Relaxed structures from a DFT study of atomic O adsorbed on 4H-SiC(0001), with one OH on each top Si atom

They can include metastable forms and reference structures, such as a clean host or a free molecule. Learned potentials proposed many of the starting structures, and made any amorphous part.

A slab (C48H24O13Si48), relaxed in r2SCAN+rVV10 with the first 36 atoms held:
133
Lattice="10.6518 0 0 -5.3259 9.2248 0 0 0 28" pbc="T T F"
H 0 0 5
H 5.326 0 5
H 2.663 1.538 5
H 7.989 1.538 5
H 0 3.075 5
H 5.326 3.075 5
H -2.663 4.613 5
H 2.663 4.613 5
H 0 6.15 5
H 5.326 6.15 5
H -2.663 7.688 5
H 2.663 7.688 5
C 0 0 6.098
C 5.326 0 6.098
C 2.663 1.537 6.098
C 7.989 1.537 6.098
C 0 3.075 6.098
C 5.326 3.075 6.098
C -2.663 4.612 6.098
C 2.663 4.612 6.098
C 0 6.15 6.098
C 5.326 6.15 6.098
C -2.663 7.687 6.098
C 2.663 7.687 6.098
Si 3.551 0 6.729
Si 8.877 0 6.729
Si 0.888 1.537 6.729
Si 6.213 1.537 6.729
Si -1.775 3.075 6.729
Si 3.551 3.075 6.729
Si 0.888 4.612 6.729
Si 6.213 4.612 6.729
Si -1.775 6.15 6.729
Si 3.551 6.15 6.729
Si -4.438 7.687 6.729
Si 0.888 7.687 6.729
C 3.551 0.001 8.617
C 8.877 0 8.618
C 0.887 1.536 8.616
C 6.214 1.536 8.617
C -1.775 3.075 8.618
C 3.551 3.076 8.616
C 0.888 4.611 8.618
C 6.214 4.612 8.616
C -1.774 6.151 8.616
C 3.551 6.15 8.617
C -4.438 7.687 8.618
C 0.889 7.686 8.617
Si 0 -0.001 9.247
Si 2.663 1.54 9.245
Si 7.989 1.538 9.245
Si 0 3.073 9.247
Si 5.325 3.075 9.243
Si -2.662 4.615 9.243
Si 2.663 4.614 9.248
Si 0.001 6.149 9.248
Si 5.325 6.149 9.248
Si -2.662 7.689 9.245
Si 2.663 7.688 9.248
Si 0.001 9.222 9.246
C 2.663 1.543 11.125
C 7.989 1.539 11.133
C 0 3.071 11.132
C 5.325 3.074 11.125
C -2.662 4.618 11.125
C 2.663 4.615 11.131
C 0.001 6.146 11.13
C 5.325 6.146 11.13
C -2.661 7.691 11.126
C 2.665 7.689 11.132
C -5.325 9.223 11.131
C 0.001 9.22 11.13
Si 7.099 3.086 11.748
Si 1.779 0.005 11.762
Si -0.884 1.533 11.763
Si 4.438 1.533 11.758
Si 1.775 3.08 11.768
Si -0.886 4.609 11.765
Si 4.437 4.608 11.768
Si -3.551 6.158 11.761
Si 1.775 6.153 11.771
Si -0.888 7.681 11.768
Si 4.44 7.684 11.773
Si 1.774 9.221 11.764
C 1.787 0.015 13.645
C 4.443 1.527 13.639
C 7.104 3.098 13.646
C -3.546 6.167 13.648
C 7.103 0.003 13.668
C 9.763 1.527 13.673
C 1.774 3.088 13.659
C -0.884 4.601 13.654
C 4.442 4.598 13.665
C 1.778 6.16 13.656
C -0.883 7.674 13.659
C 4.447 7.68 13.659
Si 7.983 1.548 14.16
Si 2.677 1.556 14.264
Si 0.01 3.07 14.278
Si 5.33 3.056 14.251
Si -2.649 4.644 14.259
Si 2.669 4.63 14.28
Si 0.011 6.137 14.278
Si 5.339 6.142 14.27
Si -2.654 7.708 14.267
Si 2.673 7.681 14.301
Si -5.298 9.209 14.28
Si -0.005 9.211 14.279
O 0.179 0.009 15.907
O 5.381 0.002 15.913
O 2.817 1.649 15.906
O 7.903 1.794 15.9
O 5.497 2.93 15.906
O 0.135 3.022 15.922
O -2.561 4.703 15.907
O 2.769 4.705 15.92
O 0.075 6.062 15.919
O 5.489 6.071 15.91
O 2.669 7.626 15.922
O -2.572 7.774 15.912
H 7.001 2.084 16.231
H 2.019 1.983 16.341
H 4.712 2.543 16.332
H 7.306 5.103 16.318
H 2.024 5.167 16.336
H -0.726 5.692 16.32
H -3.368 8.142 16.328
H 10.001 0.33 16.365
H -0.644 2.769 16.434
H 4.654 5.922 16.377
H 2.711 8.515 16.374
H -0.668 8.761 16.354
O 8.493 0.821 16.829

A slab (C48H24O13Si48, net moment 2 μB), relaxed in r2SCAN+rVV10 with the first 36 atoms held:
133
Lattice="10.6518 0 0 -5.3259 9.2248 0 0 0 28" pbc="T T F"
H 0 0 5
H 5.326 0 5
H 2.663 1.538 5
H 7.989 1.538 5
H 0 3.075 5
H 5.326 3.075 5
H -2.663 4.613 5
H 2.663 4.613 5
H 0 6.15 5
H 5.326 6.15 5
H -2.663 7.688 5
H 2.663 7.688 5
C 0 0 6.098
C 5.326 0 6.098
C 2.663 1.537 6.098
C 7.989 1.537 6.098
C 0 3.075 6.098
C 5.326 3.075 6.098
C -2.663 4.612 6.098
C 2.663 4.612 6.098
C 0 6.15 6.098
C 5.326 6.15 6.098
C -2.663 7.687 6.098
C 2.663 7.687 6.098
Si 3.551 0 6.729
Si 8.877 0 6.729
Si 0.888 1.537 6.729
Si 6.213 1.537 6.729
Si -1.775 3.075 6.729
Si 3.551 3.075 6.729
Si 0.888 4.612 6.729
Si 6.213 4.612 6.729
Si -1.775 6.15 6.729
Si 3.551 6.15 6.729
Si -4.438 7.687 6.729
Si 0.888 7.687 6.729
C 3.55 0 8.614
C 8.876 0 8.617
C 0.885 1.534 8.617
C 6.212 1.537 8.614
C 3.549 3.074 8.616
C 8.875 3.075 8.614
C 0.888 4.61 8.615
C 6.211 4.612 8.617
C -1.776 6.15 8.614
C 3.55 6.15 8.617
C 0.889 7.686 8.617
C 6.211 7.685 8.617
Si 2.66 1.536 9.249
Si 7.987 1.538 9.247
Si -0.002 3.072 9.246
Si 5.323 3.074 9.248
Si 2.662 4.612 9.249
Si 7.987 4.613 9.246
Si -0.001 6.147 9.246
Si -2.665 7.688 9.247
Si -0.001 9.224 9.246
Si 5.323 6.149 9.254
Si 2.664 7.688 9.254
Si 5.324 9.221 9.254
C 5.329 -0.001 11.125
C 2.662 1.538 11.129
C 7.988 1.542 11.126
C -0.001 3.073 11.125
C 5.324 3.073 11.129
C -2.663 4.617 11.125
C 2.665 4.615 11.129
C 0.003 6.145 11.124
C 5.325 6.149 11.137
C -2.661 7.692 11.123
C 2.668 7.691 11.137
C 5.326 9.22 11.137
Si 7.101 0.004 11.775
Si 4.434 1.531 11.77
Si 9.76 1.534 11.772
Si 1.771 3.077 11.77
Si 7.097 3.08 11.767
Si -0.891 4.607 11.768
Si 4.436 4.608 11.783
Si -3.551 6.157 11.774
Si 1.775 6.152 11.774
Si -0.888 7.682 11.762
Si 4.439 7.682 11.799
Si -3.553 9.224 11.782
C -0.887 1.539 13.648
C 1.778 3.085 13.647
C 7.106 3.094 13.647
C -3.539 6.171 13.648
C -0.869 7.679 13.633
C 1.785 0.006 13.664
C 7.112 0.018 13.659
C 4.445 1.528 13.653
C -0.881 4.606 13.653
C 4.442 4.603 13.67
C 1.785 6.162 13.654
C 4.449 7.681 13.695
Si 0.017 0.019 14.329
Si 2.682 1.556 14.288
Si 8.009 1.565 14.29
Si 0.019 3.069 14.29
Si 5.348 3.069 14.285
Si -2.644 4.641 14.28
Si 2.677 4.631 14.303
Si 0.024 6.146 14.279
Si 5.356 6.142 14.338
Si -2.62 7.705 14.305
Si 2.681 7.708 14.318
Si 0.023 9.215 14.28
O -0.022 0.205 15.918
O 2.802 1.64 15.92
O 8.059 1.643 15.923
O 0.086 3.023 15.925
O 5.492 2.977 15.916
O 2.694 4.611 15.928
O -2.565 4.69 15.918
O 5.425 5.961 15.929
O 0.117 6.069 15.914
O -2.391 7.741 15.907
O 2.677 7.706 15.941
O 0.097 9.133 15.916
H 7.266 2.032 16.323
H -0.605 2.479 16.333
H 7.249 4.966 16.328
H -0.696 5.768 16.348
H -0.71 8.752 16.306
H 1.998 1.953 16.361
H 4.667 2.82 16.399
H 2.004 5.127 16.366
H 1.928 8.156 16.357
H -3.142 7.743 16.638
H 5.675 6.67 16.693
H -5.025 8.769 16.658
O -4.385 7.704 17.327

A slab (C48H24O13Si48, net moment 2 μB), relaxed in r2SCAN+rVV10 with the first 36 atoms held:
133
Lattice="10.6518 0 0 -5.3259 9.2248 0 0 0 28" pbc="T T F"
H 0 0 5
H 5.326 0 5
H 2.663 1.538 5
H 7.989 1.538 5
H 0 3.075 5
H 5.326 3.075 5
H -2.663 4.613 5
H 2.663 4.613 5
H 0 6.15 5
H 5.326 6.15 5
H -2.663 7.688 5
H 2.663 7.688 5
C 0 0 6.098
C 5.326 0 6.098
C 2.663 1.537 6.098
C 7.989 1.537 6.098
C 0 3.075 6.098
C 5.326 3.075 6.098
C -2.663 4.612 6.098
C 2.663 4.612 6.098
C 0 6.15 6.098
C 5.326 6.15 6.098
C -2.663 7.687 6.098
C 2.663 7.687 6.098
Si 3.551 0 6.729
Si 8.877 0 6.729
Si 0.888 1.537 6.729
Si 6.213 1.537 6.729
Si -1.775 3.075 6.729
Si 3.551 3.075 6.729
Si 0.888 4.612 6.729
Si 6.213 4.612 6.729
Si -1.775 6.15 6.729
Si 3.551 6.15 6.729
Si -4.438 7.687 6.729
Si 0.888 7.687 6.729
C 3.551 0.001 8.617
C 8.877 0.001 8.616
C 0.888 1.537 8.617
C 6.213 1.535 8.617
C -1.775 3.076 8.616
C 3.551 3.076 8.617
C 0.887 4.612 8.617
C 6.214 4.61 8.617
C -1.775 6.151 8.617
C 3.551 6.15 8.616
C -4.437 7.686 8.617
C 0.887 7.686 8.617
Si 2.664 1.539 9.246
Si 7.989 1.539 9.245
Si 0 3.074 9.246
Si 5.326 3.072 9.246
Si -2.662 4.613 9.245
Si 2.663 4.614 9.245
Si -0.001 6.15 9.249
Si 5.326 6.148 9.244
Si -2.662 7.689 9.248
Si 2.663 7.688 9.244
Si -5.325 9.223 9.245
Si 0 9.222 9.248
C 2.664 1.542 11.13
C 7.99 1.542 11.126
C 0.001 3.071 11.129
C 5.326 3.07 11.129
C -2.662 4.615 11.128
C 2.663 4.617 11.128
C -0.001 6.148 11.134
C 5.326 6.145 11.126
C -2.662 7.691 11.132
C 2.664 7.69 11.125
C 0 9.22 11.132
C 5.327 9.22 11.127
Si 1.775 0.006 11.763
Si 7.104 0.005 11.761
Si 4.44 1.531 11.767
Si 9.765 1.532 11.761
Si 1.776 3.082 11.762
Si 7.102 3.08 11.763
Si -0.887 4.607 11.766
Si 4.438 4.606 11.761
Si -3.551 6.153 11.76
Si 1.775 6.157 11.765
Si -0.888 7.684 11.776
Si 4.439 7.681 11.76
C 7.112 0.014 13.644
C -3.547 6.16 13.647
C 4.445 7.67 13.649
C 1.78 0.016 13.658
C 4.445 1.522 13.662
C 9.771 1.522 13.65
C 1.781 3.092 13.655
C 7.106 3.089 13.655
C -0.881 4.596 13.657
C 4.442 4.597 13.651
C 1.78 6.167 13.655
C -0.884 7.677 13.679
Si 2.676 1.556 14.255
Si 8.003 1.553 14.26
Si 0.012 3.055 14.265
Si 5.339 3.061 14.265
Si -2.65 4.628 14.265
Si 2.676 4.634 14.263
Si 0.013 6.131 14.275
Si 5.337 6.131 14.259
Si -2.661 7.7 14.263
Si 2.677 7.707 14.261
Si 0.026 9.214 14.282
Si 5.334 9.206 14.261
O 8.129 1.631 15.907
O 2.774 1.652 15.911
O 0.12 2.969 15.912
O 5.441 3.015 15.914
O -2.543 4.701 15.911
O 2.786 4.709 15.911
O 0.131 6.044 15.919
O 5.438 6.065 15.907
O -2.66 7.707 15.921
O 2.779 7.787 15.908
O -5.218 9.127 15.909
O 0.227 9.184 15.908
H 1.948 1.939 16.333
H 7.315 1.932 16.337
H -0.684 2.615 16.324
H 4.618 2.739 16.343
H 1.986 5.069 16.327
H 7.31 5.057 16.33
H -0.673 5.706 16.343
H 4.633 5.715 16.321
H -3.506 8.003 16.299
H 1.98 8.168 16.308
H 4.623 8.788 16.32
H -0.556 9.138 16.504
O -1.947 9.217 17.537

A slab (C48H24O13Si48), relaxed in r2SCAN+rVV10 with the first 36 atoms held:
133
Lattice="10.6518 0 0 -5.3259 9.2248 0 0 0 28" pbc="T T F"
H 0 0 5
H 5.326 0 5
H 2.663 1.538 5
H 7.989 1.538 5
H 0 3.075 5
H 5.326 3.075 5
H -2.663 4.613 5
H 2.663 4.613 5
H 0 6.15 5
H 5.326 6.15 5
H -2.663 7.688 5
H 2.663 7.688 5
C 0 0 6.098
C 5.326 0 6.098
C 2.663 1.537 6.098
C 7.989 1.537 6.098
C 0 3.075 6.098
C 5.326 3.075 6.098
C -2.663 4.612 6.098
C 2.663 4.612 6.098
C 0 6.15 6.098
C 5.326 6.15 6.098
C -2.663 7.687 6.098
C 2.663 7.687 6.098
Si 3.551 0 6.729
Si 8.877 0 6.729
Si 0.888 1.537 6.729
Si 6.213 1.537 6.729
Si -1.775 3.075 6.729
Si 3.551 3.075 6.729
Si 0.888 4.612 6.729
Si 6.213 4.612 6.729
Si -1.775 6.15 6.729
Si 3.551 6.15 6.729
Si -4.438 7.687 6.729
Si 0.888 7.687 6.729
C 3.55 0 8.617
C 8.877 0.002 8.615
C 0.887 1.538 8.616
C 6.213 1.536 8.617
C -1.776 3.076 8.618
C 3.551 3.076 8.615
C 0.888 4.612 8.618
C 6.214 4.611 8.618
C -1.775 6.15 8.618
C 3.553 6.151 8.617
C -4.438 7.686 8.617
C 0.888 7.686 8.616
Si 0 -0.001 9.244
Si 2.663 1.54 9.244
Si 7.988 1.538 9.245
Si -0.001 3.075 9.248
Si 5.326 3.073 9.246
Si -2.663 4.613 9.249
Si 2.665 4.613 9.245
Si 0 6.149 9.247
Si 5.328 6.148 9.248
Si -2.663 7.688 9.247
Si 2.664 7.689 9.243
Si -0.001 9.222 9.246
C 2.662 1.543 11.125
C 7.988 1.539 11.128
C -0.002 3.073 11.132
C 5.325 3.07 11.129
C -2.663 4.614 11.137
C 2.666 4.615 11.127
C 0.001 6.147 11.131
C 5.329 6.145 11.134
C -2.663 7.689 11.133
C 2.665 7.692 11.123
C -0.001 9.219 11.129
C 5.325 9.223 11.125
Si 1.774 0.008 11.756
Si 7.1 0.003 11.762
Si 4.436 1.531 11.762
Si 9.763 1.532 11.764
Si 1.775 3.082 11.763
Si 7.098 3.074 11.764
Si -0.886 4.611 11.77
Si 4.44 4.606 11.769
Si -3.549 6.154 11.773
Si 1.78 6.156 11.758
Si -0.888 7.681 11.768
Si 4.439 7.682 11.761
C 1.776 0.019 13.643
C 4.437 1.519 13.65
C 1.791 6.166 13.639
C 4.446 7.673 13.646
C 7.103 0.009 13.65
C 9.765 1.523 13.655
C 1.777 3.092 13.654
C 7.096 3.072 13.657
C -0.881 4.606 13.671
C 4.446 4.596 13.66
C -3.541 6.16 13.68
C -0.886 7.671 13.668
Si 7.991 4.602 14.244
Si 7.997 1.54 14.272
Si 2.67 1.558 14.256
Si 0.009 3.056 14.272
Si 5.325 3.052 14.278
Si 2.675 4.632 14.266
Si 0.034 6.138 14.269
Si 5.329 6.133 14.285
Si -2.661 7.716 14.253
Si 2.679 7.703 14.26
Si 0.01 9.21 14.266
Si 5.333 9.207 14.255
O 2.759 1.615 15.907
O 8.097 1.571 15.917
O 0.108 2.977 15.918
O 5.379 2.958 15.919
O 7.863 4.343 15.902
O 2.759 4.7 15.911
O 0.214 6.079 15.903
O 5.393 6.125 15.923
O -2.654 7.817 15.919
O 2.79 7.78 15.905
O -5.199 9.134 15.905
O 0.115 9.148 15.913
H -3.436 8.303 16.244
H 1.977 2.02 16.316
H 7.353 2.024 16.343
H -0.68 2.587 16.328
H 4.582 2.557 16.301
H 1.971 5.111 16.304
H 4.657 5.662 16.348
H 1.998 8.149 16.326
H 4.682 8.716 16.322
H -0.687 8.829 16.349
H -0.583 5.746 16.373
H -2.733 6.128 16.633
O -2.184 5.326 16.779
